Relaxed structures: P63mc AlN(0001)B on P63mc GaN(0001)A

4 cells of AlN(0001)B on 4 of GaN(0001)A, with [11-20] along [11-20]; the film is strained by +2.6% and +2.6% in the plane and −1.6% along its normal. The learned potential PET-MAD placed the film on the substrate, for up to three pairs of terminations. DFT then relaxed up to 6 Å on each side of the interface, with the rest of the substrate held and the rest of the film rigid, and the same atoms of each slab alone.

The interface (36 Al, 36 Ga and 72 N atoms), relaxed in r2SCAN+rVV10:
144
Lattice="6.3647 0 0 -3.1824 5.512 0 0 0 57.6" pbc="T T F"
N 1.593 0.886 6.513
N -0.026 3.689 6.515
N 3.21 3.69 6.513
Ga 0.217 1.96 7.12
Ga 2.969 1.961 7.119
Ga 1.592 4.343 7.12
Ga -1.589 4.594 7.058
N -0.011 1.831 9.053
N 3.195 1.831 9.053
N -1.59 4.594 9.077
N 1.592 4.606 9.052
Ga 1.593 0.893 9.688
Ga 4.774 0.918 9.686
Ga -0.022 3.688 9.687
Ga 3.207 3.688 9.687
N 1.591 0.919 11.636
N 4.774 0.919 11.636
N 0 3.675 11.636
N 3.182 3.675 11.636
Ga 0 1.837 12.275
Ga 3.182 1.837 12.275
Ga -1.591 4.593 12.275
Ga 1.591 4.593 12.275
N 0 1.837 14.227
N 3.182 1.837 14.227
N -1.591 4.593 14.227
N 1.591 4.593 14.227
Ga 1.591 0.919 14.867
Ga 4.774 0.919 14.867
Ga 0 3.675 14.867
Ga 3.182 3.675 14.867
N 1.591 0.919 16.819
N 4.774 0.919 16.819
N 0 3.675 16.819
N 3.182 3.675 16.819
Ga 0 1.837 17.458
Ga 3.182 1.837 17.458
Ga -1.591 4.593 17.458
Ga 1.591 4.593 17.458
N 0 1.837 19.41
N 3.182 1.837 19.41
N -1.591 4.593 19.41
N 1.591 4.593 19.41
Ga 1.591 0.919 20.049
Ga 4.774 0.919 20.049
Ga 0 3.675 20.049
Ga 3.182 3.675 20.049
N 1.591 0.919 22.002
N 4.774 0.919 22.002
N 0 3.675 22.002
N 3.182 3.675 22.002
Ga 0 1.837 22.641
Ga 3.182 1.837 22.641
Ga -1.591 4.593 22.641
Ga 1.591 4.593 22.641
N -0.001 1.837 24.604
N 3.181 1.837 24.604
N -1.592 4.593 24.604
N 1.59 4.593 24.604
Ga 1.59 0.918 25.217
Ga 4.773 0.918 25.217
Ga -0.001 3.674 25.217
Ga 3.181 3.674 25.217
N 1.59 0.918 27.182
N 4.772 0.918 27.182
N -0.002 3.674 27.182
N 3.181 3.674 27.182
Ga -0.002 1.836 27.8
Ga 3.181 1.836 27.8
Ga -1.593 4.593 27.8
Ga 1.59 4.593 27.8
N -0.002 1.836 29.769
N 3.181 1.836 29.769
N -1.593 4.592 29.769
N 1.589 4.592 29.769
Al 1.589 0.918 30.316
Al 4.772 0.918 30.316
Al -0.002 3.674 30.316
Al 3.18 3.674 30.316
N 1.589 0.918 32.214
N 4.771 0.918 32.214
N -0.002 3.674 32.214
N 3.18 3.674 32.214
Al -0.002 1.836 32.772
Al 3.18 1.836 32.772
Al -1.593 4.593 32.772
Al 1.589 4.593 32.772
N -0.002 1.837 34.669
N 3.18 1.837 34.669
N -1.593 4.593 34.669
N 1.589 4.593 34.669
Al 1.589 0.918 35.229
Al 4.771 0.918 35.229
Al -0.002 3.674 35.229
Al 3.18 3.674 35.229
N 1.591 0.918 37.133
N 4.774 0.918 37.133
N 0 3.674 37.133
N 3.182 3.674 37.133
Al 0 1.837 37.675
Al 3.183 1.837 37.675
Al -1.591 4.593 37.675
Al 1.591 4.593 37.675
N -0.002 1.837 39.578
N 3.181 1.837 39.578
N -1.593 4.593 39.578
N 1.589 4.593 39.578
Al 1.589 0.918 40.121
Al 4.771 0.918 40.121
Al -0.002 3.674 40.121
Al 3.18 3.674 40.121
N 1.591 0.918 42.024
N 4.774 0.918 42.024
N 0 3.674 42.024
N 3.182 3.674 42.024
Al 0 1.837 42.566
Al 3.183 1.837 42.566
Al -1.591 4.593 42.566
Al 1.591 4.593 42.566
N -0.002 1.837 44.469
N 3.181 1.837 44.469
N -1.593 4.593 44.469
N 1.589 4.593 44.469
Al 1.589 0.918 45.012
Al 4.771 0.918 45.012
Al -0.002 3.674 45.012
Al 3.18 3.674 45.012
N 1.568 0.933 46.917
N 4.797 0.931 46.917
N -0.001 3.646 46.916
N 3.182 3.674 46.913
Al 3.183 1.806 47.398
Al -1.564 4.61 47.399
Al 1.562 4.608 47.4
Al -0.001 1.837 47.636
N 3.182 1.88 49.273
N -1.631 4.569 49.274
N 1.626 4.568 49.274
Al 3.181 3.673 49.403
N -0.004 1.836 49.694
Al 1.795 0.799 50.054
Al 4.571 0.798 50.056
Al -0.003 3.906 50.057
N 0.001 5.51 51.112

The strained slab of P63mc AlN(0001)B alone (36 Al and 36 N atoms), relaxed in r2SCAN+rVV10:
72
Lattice="6.3647 0 0 -3.1824 5.512 0 0 0 34.56" pbc="T T F"
N 3.18 1.857 6.709
N -1.61 4.584 6.709
N 1.606 4.584 6.709
Al 3.18 3.675 7.098
Al 1.796 0.799 7.155
Al 4.564 0.799 7.155
Al -0.002 3.914 7.156
N 1.564 0.933 9.029
N 4.797 0.933 9.029
N -0.002 3.646 9.029
N 3.18 3.675 9.065
Al 3.18 1.869 9.541
Al -1.621 4.578 9.541
Al 1.616 4.578 9.541
Al -0.002 1.838 9.586
N -0.002 1.838 11.475
N 3.18 1.832 11.458
N -1.589 4.596 11.458
N 1.584 4.596 11.458
Al 1.589 0.919 12.002
Al 4.771 0.919 12.002
Al -0.002 3.675 12.002
Al 3.18 3.675 12.002
N 1.591 0.919 13.905
N 4.773 0.919 13.905
N 0 3.675 13.905
N 3.182 3.675 13.905
Al 0 1.839 14.447
Al 3.182 1.839 14.447
Al -1.591 4.595 14.447
Al 1.591 4.595 14.447
N -0.002 1.838 16.351
N 3.18 1.838 16.351
N -1.593 4.594 16.351
N 1.589 4.594 16.351
Al 1.589 0.919 16.893
Al 4.771 0.919 16.893
Al -0.002 3.675 16.893
Al 3.18 3.675 16.893
N 1.591 0.919 18.797
N 4.773 0.919 18.797
N 0 3.675 18.797
N 3.182 3.675 18.797
Al 0 1.839 19.339
Al 3.182 1.839 19.339
Al -1.591 4.595 19.339
Al 1.591 4.595 19.339
N -0.002 1.838 21.242
N 3.18 1.838 21.242
N -1.593 4.594 21.242
N 1.589 4.594 21.242
Al 1.589 0.919 21.785
Al 4.771 0.919 21.785
Al -0.002 3.675 21.785
Al 3.18 3.675 21.785
N 1.568 0.934 23.69
N 4.797 0.932 23.69
N -0.001 3.647 23.689
N 3.182 3.675 23.686
Al 3.183 1.807 24.171
Al -1.564 4.611 24.172
Al 1.562 4.609 24.173
Al -0.001 1.839 24.408
N 3.181 1.881 26.045
N -1.631 4.571 26.047
N 1.626 4.569 26.046
Al 3.18 3.674 26.175
N -0.004 1.837 26.466
Al 1.795 0.8 26.827
Al 4.571 0.799 26.829
Al -0.003 3.908 26.83
N 0 5.511 27.884

The interface (36 Al, 36 Ga and 72 N atoms), relaxed in r2SCAN+rVV10:
144
Lattice="6.3647 0 0 -3.1824 5.512 0 0 0 60.48" pbc="T T F"
Ga 3.207 3.675 7.774
N 3.183 3.672 9.706
N 1.587 0.918 9.853
N 4.774 0.918 9.853
N -0.002 3.671 9.854
Ga -0.001 1.836 10.247
Ga 3.182 1.805 10.298
Ga -1.565 4.608 10.3
Ga 1.565 4.607 10.296
N 0.001 1.837 12.311
N 3.183 1.847 12.307
N -1.599 4.588 12.307
N 1.6 4.588 12.306
Ga 1.589 0.92 12.879
Ga 4.778 0.92 12.879
Ga 0.001 3.671 12.879
Ga 3.183 3.675 12.903
N 1.591 0.919 14.863
N 4.774 0.919 14.863
N 0 3.675 14.863
N 3.182 3.675 14.863
Ga 0 1.837 15.502
Ga 3.182 1.837 15.502
Ga -1.591 4.593 15.502
Ga 1.591 4.593 15.502
N 0 1.837 17.454
N 3.182 1.837 17.454
N -1.591 4.593 17.454
N 1.591 4.593 17.454
Ga 1.591 0.919 18.093
Ga 4.774 0.919 18.093
Ga 0 3.675 18.093
Ga 3.182 3.675 18.093
N 1.591 0.919 20.046
N 4.774 0.919 20.046
N 0 3.675 20.046
N 3.182 3.675 20.046
Ga 0 1.837 20.685
Ga 3.182 1.837 20.685
Ga -1.591 4.593 20.685
Ga 1.591 4.593 20.685
N 0 1.837 22.637
N 3.182 1.837 22.637
N -1.591 4.593 22.637
N 1.591 4.593 22.637
Ga 1.591 0.919 23.276
Ga 4.774 0.919 23.276
Ga 0 3.675 23.276
Ga 3.182 3.675 23.276
N 1.591 0.919 25.228
N 4.774 0.919 25.228
N 0 3.675 25.228
N 3.182 3.675 25.228
Ga 0 1.837 25.867
Ga 3.182 1.837 25.867
Ga -1.591 4.593 25.867
Ga 1.591 4.593 25.867
N -0.003 1.838 27.834
N 3.184 1.838 27.834
N -1.592 4.591 27.834
N 1.59 4.593 27.828
Ga 1.59 0.918 28.438
Ga 4.773 0.915 28.446
Ga 0.002 3.676 28.447
Ga 3.179 3.676 28.447
N 1.59 0.918 30.398
N 4.772 0.88 30.418
N 0.032 3.693 30.418
N 3.148 3.693 30.418
Ga -0.003 1.838 31.009
Ga 3.183 1.838 31.009
Ga -1.593 4.591 31.008
Al 1.59 4.593 31.011
N 1.59 4.593 32.924
N -0.001 1.836 32.976
N 3.181 1.836 32.977
N -1.593 4.593 32.976
Al 1.59 0.918 33.517
Al 4.772 0.913 33.507
Al 0.003 3.676 33.507
Al 3.177 3.676 33.507
N 1.59 0.918 35.414
N 4.772 0.915 35.408
N 0.001 3.675 35.408
N 3.178 3.675 35.408
Al -0.002 1.837 35.964
Al 3.181 1.837 35.964
Al -1.593 4.592 35.964
Al 1.59 4.593 35.968
N -0.002 1.837 37.865
N 3.181 1.837 37.865
N -1.593 4.593 37.865
N 1.589 4.593 37.865
Al 1.589 0.917 38.407
Al 4.772 0.917 38.407
Al -0.002 3.673 38.407
Al 3.181 3.673 38.407
N 1.591 0.917 40.311
N 4.774 0.917 40.311
N 0 3.674 40.311
N 3.183 3.674 40.311
Al 0 1.837 40.853
Al 3.183 1.837 40.853
Al -1.591 4.593 40.853
Al 1.592 4.593 40.853
N -0.002 1.837 42.756
N 3.181 1.837 42.756
N -1.593 4.593 42.756
N 1.589 4.593 42.756
Al 1.589 0.917 43.299
Al 4.772 0.917 43.299
Al -0.002 3.673 43.299
Al 3.181 3.673 43.299
N 1.591 0.917 45.203
N 4.774 0.917 45.203
N 0 3.674 45.203
N 3.183 3.674 45.203
Al 0 1.837 45.745
Al 3.183 1.837 45.745
Al -1.591 4.593 45.745
Al 1.592 4.593 45.745
N -0.002 1.837 47.648
N 3.181 1.837 47.648
N -1.593 4.593 47.648
N 1.589 4.593 47.648
Al 1.589 0.917 48.19
Al 4.772 0.917 48.19
Al -0.002 3.673 48.19
Al 3.181 3.673 48.19
N 1.59 0.917 50.056
N 4.772 0.908 50.109
N 0.006 3.677 50.109
N 3.174 3.677 50.109
Al 1.59 4.593 50.547
Al 0.043 1.81 50.676
Al 3.136 1.81 50.673
Al -1.592 4.645 50.674
N -0.082 1.878 52.525
N 3.252 1.877 52.525
N -1.595 4.502 52.526
N 1.588 4.591 52.551
Al 4.768 0.948 52.722
Al -0.031 3.656 52.72
Al 3.206 3.656 52.719

The strained slab of P63mc AlN(0001)B alone (36 Al and 36 N atoms), relaxed in r2SCAN+rVV10:
72
Lattice="6.3647 0 0 -3.1824 5.512 0 0 0 34.56" pbc="T T F"
Al 6.363 0.001 6.902
N -0.002 1.697 7.783
N -1.715 4.664 7.782
N 1.711 4.664 7.783
N 3.18 1.838 8.023
Al -0.002 3.675 8.164
Al 1.681 0.972 8.485
Al 4.681 0.972 8.485
Al 3.181 3.57 8.485
N -0.002 3.675 10.16
N 1.579 0.913 10.358
N 4.782 0.913 10.358
N 3.181 3.687 10.358
Al -0.002 1.845 10.849
Al -1.586 4.59 10.849
Al 1.583 4.59 10.849
Al 3.181 1.838 10.86
N -0.002 1.838 12.755
N 3.181 1.838 12.755
N -1.593 4.594 12.755
N 1.589 4.594 12.755
Al 1.589 0.919 13.297
Al 4.772 0.919 13.297
Al -0.002 3.675 13.297
Al 3.181 3.675 13.297
N 1.591 0.919 15.201
N 4.774 0.919 15.201
N 0 3.675 15.201
N 3.183 3.675 15.201
Al 0 1.838 15.743
Al 3.183 1.838 15.743
Al -1.591 4.594 15.743
Al 1.592 4.594 15.743
N -0.002 1.838 17.646
N 3.181 1.838 17.646
N -1.593 4.594 17.646
N 1.589 4.594 17.646
Al 1.589 0.919 18.189
Al 4.772 0.919 18.189
Al -0.002 3.675 18.189
Al 3.181 3.675 18.189
N 1.591 0.919 20.093
N 4.774 0.919 20.093
N 0 3.675 20.093
N 3.183 3.675 20.093
Al 0 1.838 20.635
Al 3.183 1.838 20.635
Al -1.591 4.594 20.635
Al 1.592 4.594 20.635
N -0.002 1.838 22.538
N 3.181 1.838 22.538
N -1.593 4.594 22.538
N 1.589 4.594 22.538
Al 1.589 0.919 23.08
Al 4.772 0.919 23.08
Al -0.002 3.675 23.08
Al 3.181 3.675 23.08
N 1.59 0.919 24.946
N 4.772 0.91 24.999
N 0.006 3.678 24.999
N 3.174 3.679 24.999
Al 1.59 4.594 25.437
Al 0.043 1.811 25.566
Al 3.136 1.812 25.563
Al -1.592 4.646 25.564
N -0.082 1.88 27.415
N 3.252 1.879 27.415
N -1.595 4.503 27.416
N 1.588 4.593 27.441
Al 4.768 0.949 27.612
Al -0.031 3.657 27.61
Al 3.206 3.657 27.61
